Relaxed surfaces of MnFeAl12 (Amm2)

Miller indices refer to the conventional cell with roughly a = 8.7 Å, b = 7.4 Å, c = 6.4 Å. A slab's termination, or an adsorbate's site, needn't be the most stable one. Unless it was free, the lattice is the bulk crystal's, which may come from another functional.

A (111) slab (48 Al, 4 Fe and 4 Mn atoms), relaxed in RPBE with the first 24 atoms held:
56
Lattice="9.9587 0 0 4.25 10.1258 0 0 0 21.6451" pbc="T T F"
Al 5.826 5.283 9.416
Al 10.805 5.283 9.416
Mn 4.987 7.734 9.575
Mn 9.966 7.734 9.575
Al 3.309 4.087 9.771
Al 8.288 4.087 9.771
Al 5.73 2.505 9.874
Al 10.71 2.505 9.874
Al 8.802 10.001 10.065
Al 13.782 10.001 10.065
Al 7.533 7.385 10.202
Al 12.512 7.385 10.202
Al 2.833 1.631 11.444
Al 7.813 1.631 11.444
Al 5.826 9.161 11.574
Al 10.805 9.161 11.574
Al 4.634 6.512 11.77
Al 9.614 6.512 11.77
Al 2.082 4.934 11.87
Al 7.061 4.934 11.87
Fe 5.374 1.28 12.074
Fe 10.353 1.28 12.074
Al 4.552 3.728 12.209
Al 9.532 3.728 12.209
Al 0.686 1.464 7.22
Al 5.666 1.464 7.22
Al 2.096 3.99 7.243
Al 7.076 3.99 7.243
Al 6.48 7.251 7.55
Al 11.459 7.251 7.55
Al 8.746 8.987 7.574
Al 13.726 8.987 7.574
Al 3.874 6.049 7.797
Al 8.853 6.049 7.797
Fe 4.652 3.657 7.88
Fe 9.631 3.657 7.88
Al 3.274 1.737 8.377
Al 8.253 1.737 8.377
Al 6.252 9.66 8.711
Al 11.232 9.66 8.711
Al 8.346 9.51 12.934
Al 13.325 9.51 12.934
Al 7.1 7.282 13.256
Al 12.079 7.282 13.256
Mn 5.697 5.355 13.795
Mn 10.677 5.355 13.795
Al 1.52 2.95 13.862
Al 6.5 2.95 13.862
Al 1.602 0.085 14.075
Al 6.582 0.085 14.075
Al 3.937 1.799 14.126
Al 8.917 1.799 14.126
Al 3.268 5.036 14.42
Al 8.247 5.036 14.42
Al 4.706 7.591 14.42
Al 9.686 7.591 14.42

A (111) slab (48 Al, 4 Fe and 4 Mn atoms), relaxed in RPBE with the first 28 atoms held:
56
Lattice="9.9587 0 0 4.25 10.1258 0 0 0 21.6451" pbc="T T F"
Al 0.686 1.464 5.97
Al 5.666 1.464 5.97
Al 2.096 3.99 5.993
Al 7.076 3.99 5.993
Al 6.48 7.251 6.3
Al 11.459 7.251 6.3
Al 8.746 8.987 6.324
Al 13.726 8.987 6.324
Al 3.874 6.049 6.547
Al 8.853 6.049 6.547
Fe 4.652 3.657 6.63
Fe 9.631 3.657 6.63
Al 3.274 1.737 7.127
Al 8.253 1.737 7.127
Al 6.252 9.66 7.461
Al 11.232 9.66 7.461
Al 5.826 5.283 8.166
Al 10.805 5.283 8.166
Mn 4.987 7.734 8.325
Mn 9.966 7.734 8.325
Al 3.309 4.087 8.521
Al 8.288 4.087 8.521
Al 5.73 2.505 8.624
Al 10.71 2.505 8.624
Al 8.802 10.001 8.815
Al 13.782 10.001 8.815
Al 7.533 7.385 8.952
Al 12.512 7.385 8.952
Al 2.85 1.679 10.242
Al 7.829 1.679 10.242
Al 5.881 9.201 10.239
Al 10.86 9.201 10.239
Al 4.688 6.565 10.523
Al 9.667 6.565 10.523
Al 2.124 5.012 10.592
Al 7.103 5.012 10.592
Fe 5.385 1.287 10.842
Fe 10.365 1.287 10.842
Al 4.624 3.743 10.955
Al 9.603 3.743 10.955
Al 8.389 9.514 11.665
Al 13.368 9.514 11.665
Al 7.111 7.328 12.031
Al 12.09 7.328 12.031
Mn 5.733 5.377 12.533
Mn 10.713 5.377 12.533
Al 1.558 2.971 12.616
Al 6.537 2.971 12.616
Al 1.641 0.071 12.786
Al 6.621 0.071 12.786
Al 3.963 1.81 12.881
Al 8.942 1.81 12.881
Al 3.302 5.06 13.147
Al 8.281 5.06 13.147
Al 4.718 7.595 13.188
Al 9.697 7.595 13.188

A (111) slab (48 Al, 4 Fe and 4 Mn atoms), relaxed in RPBE with the first 28 atoms held:
56
Lattice="9.9587 0 0 4.25 10.1258 0 0 0 21.6451" pbc="T T F"
Al 3.268 5.036 5.975
Al 8.247 5.036 5.975
Al 4.706 7.591 5.975
Al 9.686 7.591 5.975
Al 1.602 0.085 6.32
Al 6.582 0.085 6.32
Al 3.937 1.799 6.27
Al 8.917 1.799 6.27
Al 1.52 2.95 6.533
Al 6.5 2.95 6.533
Mn 5.697 5.355 6.6
Mn 10.677 5.355 6.6
Al 7.1 7.282 7.139
Al 12.079 7.282 7.139
Al 8.346 9.51 7.461
Al 13.325 9.51 7.461
Al 4.552 3.728 8.186
Al 9.532 3.728 8.186
Fe 5.374 1.28 8.321
Fe 10.353 1.28 8.321
Al 2.082 4.934 8.525
Al 7.061 4.934 8.525
Al 4.634 6.512 8.625
Al 9.614 6.512 8.625
Al 5.826 9.161 8.821
Al 10.805 9.161 8.821
Al 2.833 1.631 8.952
Al 7.813 1.631 8.952
Al 7.506 7.346 10.217
Al 12.485 7.346 10.217
Al 8.726 9.941 10.229
Al 13.706 9.941 10.229
Al 5.691 2.444 10.515
Al 10.67 2.444 10.515
Al 3.264 3.995 10.579
Al 8.243 3.995 10.579
Mn 4.968 7.721 10.892
Mn 9.948 7.721 10.892
Al 5.756 5.261 10.963
Al 10.735 5.261 10.963
Al 6.195 9.662 11.675
Al 11.175 9.662 11.675
Al 3.267 1.688 12.038
Al 8.246 1.688 12.038
Fe 4.616 3.63 12.489
Fe 9.596 3.63 12.489
Al 3.846 6.019 12.594
Al 8.825 6.019 12.594
Al 8.702 9.015 12.785
Al 13.681 9.015 12.785
Al 6.473 7.237 12.851
Al 11.452 7.237 12.851
Al 2.066 3.971 13.117
Al 7.046 3.971 13.117
Al 0.679 1.473 13.193
Al 5.658 1.473 13.193

A (111) slab with N added as an adsorbate (48 Al, 4 Fe, 4 Mn and 1 N atoms), relaxed in RPBE with the first 28 atoms held:
57
Lattice="9.9587 0 0 4.25 10.1258 0 0 0 21.6451" pbc="T T F"
Al 3.268 5.036 5.975
Al 8.247 5.036 5.975
Al 4.706 7.591 5.975
Al 9.686 7.591 5.975
Al 1.602 0.085 6.32
Al 6.582 0.085 6.32
Al 3.937 1.799 6.27
Al 8.917 1.799 6.27
Al 1.52 2.95 6.533
Al 6.5 2.95 6.533
Mn 5.697 5.355 6.6
Mn 10.677 5.355 6.6
Al 7.1 7.282 7.139
Al 12.079 7.282 7.139
Al 8.346 9.51 7.461
Al 13.325 9.51 7.461
Al 4.552 3.728 8.186
Al 9.532 3.728 8.186
Fe 5.374 1.28 8.321
Fe 10.353 1.28 8.321
Al 2.082 4.934 8.525
Al 7.061 4.934 8.525
Al 4.634 6.512 8.625
Al 9.614 6.512 8.625
Al 5.826 9.161 8.821
Al 10.805 9.161 8.821
Al 2.833 1.631 8.952
Al 7.813 1.631 8.952
Al 8.767 9.959 10.23
Al 12.496 7.32 10.256
Al 7.5 7.354 10.258
Al 13.701 9.912 10.261
Al 10.658 2.434 10.508
Al 5.681 2.481 10.498
Al 8.212 3.987 10.575
Al 3.27 4.05 10.593
Al 10.682 5.231 10.91
Mn 4.989 7.734 10.903
Mn 9.951 7.71 10.86
Al 5.741 5.291 11.008
Al 6.242 9.712 11.565
Al 11.252 9.578 11.758
Al 3.261 1.726 12.026
Al 8.22 1.69 11.993
Fe 4.62 3.629 12.499
Fe 9.574 3.626 12.481
Al 8.798 6.015 12.565
Al 3.873 5.965 12.839
Al 11.397 7.124 12.817
Al 8.733 9.017 12.758
Al 13.739 9.037 12.946
Al 6.586 7.375 12.984
Al 7.041 3.941 13.134
Al 2.035 3.978 13.115
Al 0.672 1.473 13.176
Al 5.654 1.453 13.174
N 4.785 7.512 13.323

A (111) slab with N added as an adsorbate (48 Al, 4 Fe, 4 Mn and 1 N atoms), relaxed in RPBE with the first 28 atoms held:
57
Lattice="9.9587 0 0 4.25 10.1258 0 0 0 21.6451" pbc="T T F"
Al 0.686 1.464 5.97
Al 5.666 1.464 5.97
Al 2.096 3.99 5.993
Al 7.076 3.99 5.993
Al 6.48 7.251 6.3
Al 11.459 7.251 6.3
Al 8.746 8.987 6.324
Al 13.726 8.987 6.324
Al 3.874 6.049 6.547
Al 8.853 6.049 6.547
Fe 4.652 3.657 6.63
Fe 9.631 3.657 6.63
Al 3.274 1.737 7.127
Al 8.253 1.737 7.127
Al 6.252 9.66 7.461
Al 11.232 9.66 7.461
Al 5.826 5.283 8.166
Al 10.805 5.283 8.166
Mn 4.987 7.734 8.325
Mn 9.966 7.734 8.325
Al 3.309 4.087 8.521
Al 8.288 4.087 8.521
Al 5.73 2.505 8.624
Al 10.71 2.505 8.624
Al 8.802 10.001 8.815
Al 13.782 10.001 8.815
Al 7.533 7.385 8.952
Al 12.512 7.385 8.952
Al 2.836 1.67 10.236
Al 7.826 1.681 10.206
Al 5.899 9.209 10.25
Al 10.93 9.22 10.192
Al 9.666 6.54 10.542
Al 4.705 6.578 10.545
Al 2.121 4.928 10.607
Al 7.133 5.084 10.617
Fe 10.338 1.261 10.833
Fe 5.365 1.263 10.851
Al 4.651 3.747 10.94
Al 9.621 3.702 10.996
Al 8.489 9.312 11.402
Al 13.368 9.467 11.61
Al 12.049 7.311 11.984
Al 7.082 7.387 12.29
Al 6.597 2.996 12.585
Mn 10.753 5.332 12.558
Mn 5.712 5.369 12.559
Al 1.583 0.124 12.829
Al 8.855 1.695 12.818
Al 1.471 2.915 12.842
Al 10.862 10.088 12.788
Al 4.198 1.656 12.883
Al 3.279 5.137 13.146
Al 8.321 5.066 13.181
Al 4.66 7.612 13.242
Al 9.704 7.565 13.229
N 2.536 1.553 13.607

A (111) slab with N added as an adsorbate (48 Al, 4 Fe, 4 Mn and 1 N atoms), relaxed in RPBE with the first 28 atoms held:
57
Lattice="9.9587 0 0 4.25 10.1258 0 0 0 21.6451" pbc="T T F"
Al 0.686 1.464 5.97
Al 5.666 1.464 5.97
Al 2.096 3.99 5.993
Al 7.076 3.99 5.993
Al 6.48 7.251 6.3
Al 11.459 7.251 6.3
Al 8.746 8.987 6.324
Al 13.726 8.987 6.324
Al 3.874 6.049 6.547
Al 8.853 6.049 6.547
Fe 4.652 3.657 6.63
Fe 9.631 3.657 6.63
Al 3.274 1.737 7.127
Al 8.253 1.737 7.127
Al 6.252 9.66 7.461
Al 11.232 9.66 7.461
Al 5.826 5.283 8.166
Al 10.805 5.283 8.166
Mn 4.987 7.734 8.325
Mn 9.966 7.734 8.325
Al 3.309 4.087 8.521
Al 8.288 4.087 8.521
Al 5.73 2.505 8.624
Al 10.71 2.505 8.624
Al 8.802 10.001 8.815
Al 13.782 10.001 8.815
Al 7.533 7.385 8.952
Al 12.512 7.385 8.952
Al 2.85 1.667 10.246
Al 5.858 9.192 10.228
Al 10.873 9.221 10.25
Al 7.826 1.703 10.271
Al 4.692 6.537 10.506
Al 9.68 6.572 10.514
Al 2.151 5.024 10.59
Al 7.097 4.973 10.6
Fe 10.367 1.293 10.816
Fe 5.37 1.269 10.881
Al 9.639 3.765 10.911
Al 4.634 3.719 10.994
Al 8.36 9.442 11.542
Al 13.32 9.568 11.708
Al 7.104 7.298 12.027
Al 12.101 7.325 12.014
Mn 5.728 5.389 12.53
Mn 10.724 5.374 12.524
Al 1.563 2.983 12.585
Al 1.601 0.055 12.751
Al 8.983 1.884 12.848
Al 6.518 3.03 12.823
Al 3.785 1.658 12.944
Al 10.864 10.088 12.914
Al 8.293 5.053 13.141
N 5.586 1.474 13.248
Al 3.308 5.075 13.162
Al 4.712 7.606 13.178
Al 9.688 7.572 13.173
